Relaxed surfaces of AuTa2Re (P4/nmm)

Miller indices refer to the conventional cell with roughly a = 3.2 Å, c = 13.1 Å. A slab's termination, or an adsorbate's site, needn't be the most stable one. Unless it was free, the lattice is the bulk crystal's, which may come from another functional.

A (001) slab with H added as an adsorbate (Au8HRe8Ta16), relaxed in r2SCAN with the first 16 atoms held:
33
Lattice="6.5168 0 0 0 6.5168 0 0 0 25.9578" pbc="T T F"
Au 2.444 2.444 6.098
Au 5.702 2.444 6.098
Au 2.444 5.702 6.098
Au 5.702 5.702 6.098
Ta 0.815 0.815 7.745
Ta 4.073 0.815 7.745
Ta 0.815 4.073 7.745
Ta 4.073 4.073 7.745
Re 2.444 2.444 9.318
Re 5.702 2.444 9.318
Re 2.444 5.702 9.318
Re 5.702 5.702 9.318
Ta 0.815 0.815 10.857
Ta 4.073 0.815 10.857
Ta 0.815 4.073 10.857
Ta 4.073 4.073 10.857
Ta 2.444 2.421 12.603
Ta 5.702 2.421 12.593
Ta 2.444 5.725 12.603
Ta 5.702 5.725 12.593
Re 0.81 4.073 14.094
Re 4.078 4.073 14.094
Re 0.816 0.815 14.161
Re 4.072 0.815 14.161
Ta 5.702 2.497 15.693
Ta 2.444 2.661 15.718
Ta 2.444 5.485 15.718
Ta 5.702 5.649 15.693
Au 0.877 0.815 17.186
Au 4.01 0.815 17.186
Au 0.69 4.073 17.52
Au 4.197 4.073 17.52
H 2.444 0.815 18.134

A (001) slab with H added as an adsorbate (Au8HRe8Ta16), relaxed in r2SCAN with the first 16 atoms held:
33
Lattice="6.5168 0 0 0 6.5168 0 0 0 25.9578" pbc="T T F"
Au 2.444 2.444 6.098
Au 5.702 2.444 6.098
Au 2.444 5.702 6.098
Au 5.702 5.702 6.098
Ta 0.815 0.815 7.745
Ta 4.073 0.815 7.745
Ta 0.815 4.073 7.745
Ta 4.073 4.073 7.745
Re 2.444 2.444 9.318
Re 5.702 2.444 9.318
Re 2.444 5.702 9.318
Re 5.702 5.702 9.318
Ta 0.815 0.815 10.857
Ta 4.073 0.815 10.857
Ta 0.815 4.073 10.857
Ta 4.073 4.073 10.857
Ta 2.444 2.466 12.605
Ta 5.702 2.466 12.593
Ta 2.444 5.679 12.601
Ta 5.702 5.678 12.589
Re 0.815 0.818 14.094
Re 4.072 0.818 14.094
Re 0.82 4.065 14.163
Re 4.067 4.065 14.163
Ta 5.702 2.321 15.673
Ta 5.702 5.769 15.684
Ta 2.444 5.914 15.695
Ta 2.444 2.289 15.783
Au 0.77 4.087 17.169
Au 4.118 4.087 17.169
Au 0.711 0.703 17.524
Au 4.177 0.703 17.524
H 2.444 3.313 17.695

A (001) slab with H added as an adsorbate (Au8HRe8Ta16), relaxed in r2SCAN with the first 16 atoms held:
33
Lattice="6.5168 0 0 0 6.5168 0 0 0 25.9578" pbc="T T F"
Au 2.444 2.444 6.098
Au 5.702 2.444 6.098
Au 2.444 5.702 6.098
Au 5.702 5.702 6.098
Ta 0.815 0.815 7.745
Ta 4.073 0.815 7.745
Ta 0.815 4.073 7.745
Ta 4.073 4.073 7.745
Re 2.444 2.444 9.318
Re 5.702 2.444 9.318
Re 2.444 5.702 9.318
Re 5.702 5.702 9.318
Ta 0.815 0.815 10.857
Ta 4.073 0.815 10.857
Ta 0.815 4.073 10.857
Ta 4.073 4.073 10.857
Ta 2.429 2.432 12.598
Ta 5.717 2.432 12.598
Ta 2.43 5.714 12.597
Ta 5.716 5.714 12.597
Re 4.073 0.817 14.127
Re 0.815 4.071 14.135
Re 4.073 4.075 14.1
Re 0.815 0.813 14.175
Ta 2.534 2.518 15.707
Ta 5.612 2.518 15.707
Ta 2.517 5.633 15.703
Ta 5.629 5.633 15.703
Au 0.815 0.835 17.175
Au 4.073 0.801 17.378
Au 0.815 4.087 17.353
Au 4.073 4.091 17.531
H 0.815 0.946 18.782
